Relaxed surfaces of Mn2GeNi5 (P4/mmm)

Miller indices refer to the conventional cell with roughly a = 3.7 Å, c = 6.8 Å. A slab's termination, or an adsorbate's site, needn't be the most stable one. Unless it was free, the lattice is the bulk crystal's, which may come from another functional.

A (112) slab (6 Ge, 12 Mn and 30 Ni atoms, net moment 63.7 μB), relaxed in r2SCAN:
48
Lattice="5.2482 0 0 0 8.5672 0 0 0 24.6683" pbc="T T F"
Ge 0 6.991 7.011
Mn 2.624 7.003 6.971
Mn 0 2.655 7.116
Ni 1.318 0.514 7.239
Ni 3.93 0.514 7.239
Ni 2.624 2.648 7.268
Ni 1.314 4.832 7.262
Ni 3.934 4.832 7.262
Mn 2.624 1.039 9.247
Ni 0 1.053 9.246
Ni 1.295 3.198 9.244
Ni 3.953 3.198 9.244
Mn 0 5.367 9.231
Ge 2.624 5.386 9.216
Ni 1.31 7.455 9.188
Ni 3.938 7.455 9.188
Ni 1.311 1.615 11.322
Ni 3.937 1.615 11.322
Mn 2.624 3.749 11.278
Ge 0 3.752 11.298
Ni 1.317 5.88 11.301
Ni 3.931 5.88 11.301
Mn 0 8.023 11.27
Ni 2.624 8.025 11.294
Ni 1.313 4.267 13.346
Ni 3.935 4.267 13.346
Ni 1.307 0.003 13.368
Ni 3.941 0.003 13.368
Mn 0 2.133 13.39
Ge 2.624 2.13 13.37
Ni 0 6.424 13.374
Mn 2.624 6.427 13.398
Mn 2.624 0.516 15.438
Ni 1.329 2.684 15.425
Ni 3.919 2.684 15.425
Mn 0 4.843 15.422
Ni 2.624 4.829 15.422
Ge 0 0.496 15.452
Ni 1.314 6.994 15.48
Ni 3.934 6.994 15.48
Ni 1.31 1.051 17.406
Ni 3.938 1.051 17.406
Ni 0 3.234 17.4
Ni 1.306 5.368 17.429
Ni 3.942 5.368 17.429
Mn 2.624 3.227 17.552
Mn 0 7.446 17.697
Ge 2.624 7.458 17.657

A (001) slab (4 Ge, 8 Mn and 20 Ni atoms, net moment 41.5 μB), relaxed in r2SCAN:
32
Lattice="5.2482 0 0 0 5.2482 0 0 0 27.8231" pbc="T T F"
Mn 0 0 7.311
Ge 2.624 0 7.438
Ni 1.31 1.394 8.856
Ni 3.938 1.394 8.856
Ni 1.31 3.855 8.856
Ni 3.938 3.855 8.856
Mn 0 0 10.451
Ni 2.624 0 10.515
Ni 0 2.624 10.554
Mn 2.624 2.624 10.563
Ni 1.303 1.295 12.23
Ni 3.945 1.295 12.23
Ni 1.303 3.953 12.23
Ni 3.945 3.953 12.23
Mn 0 0 13.936
Ge 2.624 0 13.91
Ge 0 2.624 13.913
Mn 2.624 2.624 13.887
Ni 1.321 1.329 15.593
Ni 3.927 1.329 15.593
Ni 1.321 3.919 15.593
Ni 3.927 3.919 15.593
Mn 0 0 17.26
Ni 2.624 0 17.269
Ni 0 2.624 17.308
Mn 2.624 2.624 17.373
Ni 1.314 1.23 18.967
Ni 3.934 1.23 18.967
Ni 1.314 4.018 18.967
Ni 3.934 4.018 18.967
Ge 0 2.624 20.385
Mn 2.624 2.624 20.512

A (113) slab (7 Ge, 14 Mn and 35 Ni atoms, net moment 74.7 μB), relaxed in r2SCAN with the first 20 atoms held:
56
Lattice="5.2482 0 0 2.6241 10.3839 0 0 0 25.8417" pbc="T T F"
Ni 3.936 6.505 10.979
Ni 6.56 6.505 10.979
Mn 2.624 8.613 11.418
Ni 5.248 8.613 11.418
Ni 1.312 0.337 11.857
Ni 3.936 0.337 11.857
Mn 2.624 2.426 12.274
Ge 5.248 2.426 12.274
Ni 1.312 4.516 12.69
Ni 3.936 4.516 12.69
Ni 2.624 6.624 13.129
Mn 5.248 6.624 13.129
Ni 3.936 8.732 13.568
Ni 6.56 8.732 13.568
Ge 2.624 0.437 13.985
Mn 5.248 0.437 13.985
Ni 1.312 2.526 14.402
Ni 3.936 2.526 14.402
Mn 2.624 4.634 14.84
Ni 5.248 4.634 14.84
Mn 5.248 8.511 7.132
Ge 2.624 8.736 7.141
Ni 1.361 0.184 7.689
Ni 3.887 0.184 7.689
Mn 5.248 2.246 7.965
Ni 2.624 2.238 8.125
Ni 1.328 4.314 8.558
Ni 3.92 4.314 8.558
Mn 2.624 6.485 8.588
Ge 5.248 6.36 8.81
Ni 3.943 8.463 9.278
Ni 6.554 8.463 9.278
Mn 2.624 0.196 9.746
Ni 5.248 0.2 9.734
Ni 1.296 2.307 10.161
Ni 3.952 2.307 10.161
Mn 5.248 4.417 10.594
Ge 2.624 4.471 10.577
Ni 3.933 6.732 15.316
Ni 6.563 6.732 15.316
Ge 2.624 8.779 15.693
Mn 5.248 8.796 15.684
Ni 1.326 0.54 16.088
Ni 3.923 0.54 16.088
Ni 2.624 2.68 16.509
Mn 5.248 2.657 16.514
Ni 1.298 4.763 16.982
Ni 3.95 4.763 16.982
Ge 5.248 6.784 17.537
Mn 2.624 6.755 17.577
Ni 3.94 8.952 17.72
Ni 6.556 8.952 17.72
Ni 5.248 0.711 18.141
Mn 2.624 0.694 18.267
Ni 1.361 2.812 18.516
Ni 3.887 2.812 18.516

A (100) slab (3 Ge, 6 Mn and 15 Ni atoms, net moment 31.6 μB), relaxed in r2SCAN with the first 8 atoms held:
24
Lattice="3.711 0 0 0 6.7715 0 0 0 23.5575" pbc="T T F"
Mn 0 0 10.851
Ni 1.856 1.678 10.851
Mn 0 3.386 10.851
Ni 1.856 5.093 10.851
Ge 1.856 0 12.707
Ni 0 1.678 12.707
Ni 1.856 3.386 12.707
Ni 0 5.093 12.707
Mn 0 0 6.865
Mn 0 3.386 7.171
Ni 1.856 1.633 7.329
Ni 1.856 5.138 7.329
Ge 1.856 0 9
Ni 0 1.65 9.005
Ni 1.856 3.386 8.999
Ni 0 5.121 9.005
Ni 1.856 1.668 14.546
Ni 1.856 5.103 14.546
Mn 0 0 14.564
Mn 0 3.386 14.565
Ni 1.856 3.386 16.25
Ni 0 1.61 16.329
Ni 0 5.161 16.329
Ge 1.856 0 16.52
